Relaxed surfaces of CaAlGeN3 (P21)

Miller indices refer to the conventional cell with roughly a = 5.8 Å, b = 5.2 Å, c = 5.8 Å, beta = 120.3°. A slab's termination, or an adsorbate's site, needn't be the most stable one. Unless it was free, the lattice is the bulk crystal's, which may come from another functional.

A (101) slab (8 Al, 8 Ca, 8 Ge and 24 N atoms), relaxed in r2SCAN:
48
Lattice="5.1582 0 0 0 10.074 0 0 0 25.0976" pbc="T T F"
N 1.884 3.01 7.552
N 1.912 7.085 7.553
Ca 5.132 0.138 7.708
Al 0.242 3.361 8.025
Ge 0.255 6.766 8.059
N 2.297 0.024 8.219
N 4.94 5.094 8.425
Ca 2.596 4.988 8.453
Al 2.587 1.78 8.69
Ge 2.581 8.396 8.693
N 4.469 8.13 8.803
N 4.441 2.088 8.92
N 1.874 8.001 10.377
N 1.862 2.077 10.47
Ge 0.026 1.736 10.606
Al 0.057 8.394 10.59
Ca 5.057 5.05 10.882
N 2.383 5.03 11.069
N 4.939 0.033 11.217
Ca 2.466 10.06 11.445
Al 2.623 6.813 11.579
Ge 2.596 3.294 11.655
N 4.44 2.947 11.815
N 4.454 7.158 11.755
N 1.875 2.987 13.343
N 1.861 7.199 13.282
Ge 0.017 6.852 13.442
Al 0.044 3.333 13.519
Ca 5.045 0.086 13.653
N 2.359 0.039 13.881
N 4.962 5.116 14.029
Ca 2.478 5.095 14.216
Al 2.636 1.752 14.508
Ge 2.605 8.409 14.491
N 4.442 8.069 14.627
N 4.453 2.145 14.72
N 1.861 8.058 16.178
N 1.89 2.016 16.294
Ge 0.002 1.749 16.404
Al 0.008 8.366 16.408
Ca 0.017 5.158 16.644
N 2.361 5.052 16.673
N 4.876 0.048 16.878
Ge 2.834 3.38 17.039
Al 2.821 6.785 17.073
Ca 2.553 10.008 17.389
N 4.492 3.061 17.544
N 4.463 7.136 17.546

A (101) slab (12 Al, 12 Ca, 12 Ge and 36 N atoms), relaxed in r2SCAN with the first 24 atoms held:
72
Lattice="5.1582 0 0 0 10.074 0 0 0 30.8853" pbc="T T F"
N 1.906 2.997 13.298
N 1.897 7.152 13.317
Al 0.071 3.337 13.485
Ge 0.049 6.817 13.466
Ca 5.056 0.062 13.614
N 2.393 0.026 13.911
N 4.972 5.095 14.081
Ca 2.476 5.059 14.377
Al 2.65 1.783 14.506
Ge 2.628 8.378 14.525
N 4.486 2.124 14.694
N 4.476 8.042 14.674
N 1.897 2.127 16.211
N 1.906 8.046 16.192
Ge 0.049 1.792 16.36
Al 0.071 8.386 16.379
Ca 5.056 5.111 16.508
N 2.393 5.075 16.805
N 4.972 0.07 16.974
Ca 2.476 0.034 17.271
Ge 2.628 3.352 17.419
Al 2.65 6.832 17.4
N 4.476 3.017 17.568
N 4.486 7.173 17.588
N 1.91 2.988 7.519
N 1.942 7.088 7.575
Ca 0.003 0.119 7.722
Al 0.268 3.347 7.989
Ge 0.28 6.762 8.053
N 2.331 0.012 8.226
Ca 2.623 4.972 8.411
N 4.965 5.083 8.376
Al 2.614 1.774 8.673
Ge 2.61 8.391 8.724
N 4.498 8.109 8.832
N 4.467 2.085 8.9
N 1.891 2.089 10.447
N 1.909 8.017 10.415
Ge 0.055 1.751 10.588
Al 0.088 8.393 10.612
Ca 5.082 5.068 10.826
N 2.411 5.045 10.998
N 4.962 0.046 11.208
Ca 2.489 0.014 11.454
Ge 2.622 3.324 11.624
Al 2.65 6.801 11.603
N 4.469 2.976 11.785
N 4.488 7.155 11.789
N 1.909 3.014 19.096
N 1.89 7.194 19.1
Al 0.071 3.369 19.282
Ge 0.042 6.846 19.262
Ca 5.068 0.081 19.431
N 2.383 0.05 19.677
N 4.99 5.125 19.887
Ca 2.503 5.102 20.059
Al 2.667 1.777 20.274
Ge 2.634 8.419 20.297
N 4.47 8.081 20.438
N 4.488 2.152 20.47
N 1.888 8.084 21.985
N 1.919 2.06 22.054
Ge 0.031 1.778 22.161
Al 0.035 8.396 22.212
N 2.386 5.087 22.509
Ca 0.044 5.198 22.474
N 4.91 0.084 22.66
Ge 2.859 3.407 22.833
Al 2.847 6.823 22.897
Ca 2.582 10.05 23.164
N 4.521 3.081 23.311
N 4.489 7.181 23.367
